Relaxed structures: P63/mmc Tb(0001) on P63mc AlN(0001)B

3 cells of Tb(0001) on 4 of AlN(0001)B, with [01-10] along [11-20]; the film is strained by −1.5% and −1.5% in the plane and +1.2% along its normal. The learned potential PET-MAD placed the film on the substrate, for up to three pairs of terminations. DFT then relaxed up to 6 Å on each side of the interface, with the rest of the substrate held and the rest of the film rigid, and the same atoms of each slab alone.

The interface (Al36N36Tb15), relaxed in r2SCAN+rVV10:
87
Lattice="6.2031 0 0 3.1016 5.3721 0 0 0 50.4" pbc="T T F"
N 3.1 5.369 7.592
Al 1.361 0.788 8.676
Al 4.839 0.787 8.675
Al 3.099 3.798 8.676
N 3.099 1.789 9.04
Al 6.2 3.582 9.302
N 6.2 1.818 9.509
N 4.672 4.463 9.511
N 7.728 4.463 9.51
Al 3.1 1.791 11.151
Al 6.202 1.767 11.375
Al 4.63 4.489 11.377
Al 7.775 4.49 11.377
N 1.576 0.911 11.901
N 4.624 0.911 11.901
N 3.1 3.551 11.901
N 6.202 3.581 11.918
Al 1.551 0.895 13.804
Al 4.652 0.895 13.804
Al 3.102 3.581 13.804
Al 6.203 3.581 13.804
N 3.102 1.791 14.392
N 6.203 1.791 14.392
N 4.652 4.477 14.392
N 7.754 4.477 14.392
Al 3.102 1.791 16.29
Al 6.203 1.791 16.29
Al 4.652 4.477 16.29
Al 7.754 4.477 16.29
N 1.551 0.895 16.878
N 4.652 0.895 16.878
N 3.102 3.581 16.878
N 6.203 3.581 16.878
Al 1.551 0.895 18.775
Al 4.652 0.895 18.775
Al 3.102 3.581 18.775
Al 6.203 3.581 18.775
N 3.102 1.791 19.364
N 6.203 1.791 19.364
N 4.652 4.477 19.364
N 7.754 4.477 19.364
Al 3.102 1.791 21.261
Al 6.203 1.791 21.261
Al 4.652 4.477 21.261
Al 7.754 4.477 21.261
N 1.551 0.895 21.85
N 4.652 0.895 21.85
N 3.102 3.581 21.85
N 6.203 3.581 21.85
Al 1.551 0.895 23.747
Al 4.652 0.895 23.747
Al 3.102 3.581 23.747
Al 6.203 3.581 23.747
N 6.204 1.787 24.338
N 4.65 4.479 24.339
N 7.755 4.477 24.349
N 3.108 1.794 24.361
Al 6.214 1.774 26.222
Al 4.645 4.493 26.223
Al 7.762 4.479 26.242
Al 3.128 1.803 26.265
N 1.569 0.906 26.82
N 6.193 3.573 26.782
N 4.679 0.885 26.861
N 3.108 3.605 26.858
Al 6.131 3.536 28.633
Al 1.639 0.947 28.703
Al 4.713 0.862 28.786
Al 3.107 3.642 28.78
N 3.168 1.824 29.288
N 6.274 1.812 29.399
N 4.709 4.527 29.386
Tb 0.552 0.278 31.342
Tb 6.91 3.945 31.328
Tb 3.804 2.183 31.466
Tb 1.654 2.148 34.199
Tb 4.828 3.947 34.236
Tb 4.782 0.299 34.291
Tb 0.664 0.344 37.067
Tb 3.765 2.134 37.067
Tb 6.867 3.925 37.067
Tb 4.796 0.336 39.961
Tb 1.694 2.127 39.961
Tb 4.796 3.918 39.961
Tb 0.662 0.33 42.728
Tb 3.764 2.121 42.728
Tb 6.866 3.912 42.728

The strained slab of P63/mmc Tb(0001) alone (Tb15), relaxed in r2SCAN+rVV10:
15
Lattice="6.2031 0 0 3.1016 5.3721 0 0 0 25.6" pbc="T T F"
Tb 0.795 0.378 7.138
Tb 3.898 2.168 7.142
Tb 6.999 3.96 7.137
Tb 4.93 0.382 9.912
Tb 1.827 2.173 9.91
Tb 4.93 3.965 9.911
Tb 0.797 0.389 12.802
Tb 3.898 2.18 12.802
Tb 7 3.971 12.802
Tb 4.929 0.382 15.696
Tb 1.828 2.173 15.696
Tb 4.929 3.963 15.696
Tb 0.796 0.376 18.463
Tb 3.897 2.167 18.463
Tb 6.999 3.958 18.463

The interface (Al36N36Tb15), relaxed in r2SCAN+rVV10:
87
Lattice="6.2031 0 0 3.1016 5.3721 0 0 0 48" pbc="T T F"
Al 1.517 0.88 6.989
Al 4.677 0.877 6.987
Al 3.097 3.615 6.987
N 6.198 1.747 7.241
N 3.099 1.79 7.209
N 4.606 4.501 7.243
N 7.786 4.497 7.242
Al 6.202 1.835 9.098
Al 4.692 4.454 9.098
Al 7.715 4.454 9.098
Al 3.101 1.791 9.22
N 1.55 0.896 9.71
N 4.652 0.895 9.711
N 3.101 3.581 9.711
N 6.204 3.58 9.758
Al 1.551 0.895 11.621
Al 4.652 0.895 11.621
Al 3.102 3.581 11.621
Al 6.203 3.581 11.621
N 3.102 1.791 12.21
N 6.203 1.791 12.21
N 4.652 4.477 12.21
N 7.754 4.477 12.21
Al 3.102 1.791 14.107
Al 6.203 1.791 14.107
Al 4.652 4.477 14.107
Al 7.754 4.477 14.107
N 1.551 0.895 14.696
N 4.652 0.895 14.696
N 3.102 3.581 14.696
N 6.203 3.581 14.696
Al 1.551 0.895 16.593
Al 4.652 0.895 16.593
Al 3.102 3.581 16.593
Al 6.203 3.581 16.593
N 3.102 1.791 17.182
N 6.203 1.791 17.182
N 4.652 4.477 17.182
N 7.754 4.477 17.182
Al 3.102 1.791 19.079
Al 6.203 1.791 19.079
Al 4.652 4.477 19.079
Al 7.754 4.477 19.079
N 1.551 0.895 19.668
N 4.652 0.895 19.668
N 3.102 3.581 19.668
N 6.203 3.581 19.668
Al 1.551 0.895 21.565
Al 4.652 0.895 21.565
Al 3.102 3.581 21.565
Al 6.203 3.581 21.565
N 3.102 1.791 22.154
N 6.203 1.791 22.154
N 4.652 4.477 22.154
N 7.754 4.477 22.154
Al 3.105 1.79 24.047
Al 4.652 4.484 24.047
Al 7.748 4.476 24.047
Al 6.203 1.793 24.054
N 3.1 3.584 24.596
N 1.551 0.904 24.656
N 4.657 0.893 24.655
N 6.196 3.581 24.656
Al 3.098 3.585 26.47
Al 1.594 0.908 26.555
Al 4.636 0.858 26.552
Al 6.173 3.62 26.554
N 3.124 1.836 27.143
N 7.775 4.442 27.145
N 4.602 4.48 27.146
N 6.202 1.796 27.256
Tb 4.478 2.466 29.1
Tb 7.631 2.955 29.119
Tb 3.373 5.349 29.101
Al 3.085 0.016 30.175
Tb 2.064 1.801 32.322
Tb 5.148 3.589 32.313
Tb 8.265 5.362 32.31
Tb 1.024 0.003 35.209
Tb 4.126 1.793 35.209
Tb 7.228 3.584 35.209
Tb 2.055 1.786 38.103
Tb 5.157 3.577 38.103
Tb 8.258 5.367 38.103
Tb 4.125 1.78 40.87
Tb 7.227 3.57 40.87
Tb 4.125 5.361 40.87
